Relaxed crystal structures

BaZnBe2O4 (P-62c), relaxed in PBEsol:
{"group": "P-62c", "cell": {"a": 4.908, "c": 9.154}, "sites": [["Ba", "2c", "1/3", "2/3", 0.25], ["Zn", "2a", 0, 0, 0], ["Be", "4f", "1/3", "2/3", 0.5741], ["O", "2d", "2/3", "1/3", 0.25], ["O", "6g", 0.381, 0, 0]]}

Ba2CuScO4 (P4/mmm), relaxed in r2SCAN:
{"group": "P4/mmm", "cell": {"a": 4.131, "c": 7.96}, "sites": [["Ba", "2g", 0, 0, 0.2675], ["Cu", "1c", 0.5, 0.5, 0], ["Sc", "1d", 0.5, 0.5, 0.5], ["O", "2e", 0, 0.5, 0.5], ["O", "2h", 0.5, 0.5, 0.2245]]}

LiBa2ScO4 (P4/mmm), relaxed in r2SCAN:
{"group": "P4/mmm", "cell": {"a": 4.121, "c": 8.008}, "sites": [["Ba", "2g", 0, 0, 0.2727], ["Li", "1c", 0.5, 0.5, 0], ["Sc", "1d", 0.5, 0.5, 0.5], ["O", "2e", 0, 0.5, 0.5], ["O", "2h", 0.5, 0.5, 0.2208]]}

NaTlBaO3 (Cmcm), relaxed in r2SCAN:
{"group": "Cmcm", "cell": {"a": 3.677, "b": 11.843, "c": 8.696}, "sites": [["Ba", "4c", 0, 0.7406, 0.25], ["Na", "4c", 0, 0.4786, 0.25], ["Tl", "4a", 0, 0, 0], ["O", "8f", 0, 0.3746, 0.0448], ["O", "4c", 0, 0.0743, 0.25]]}
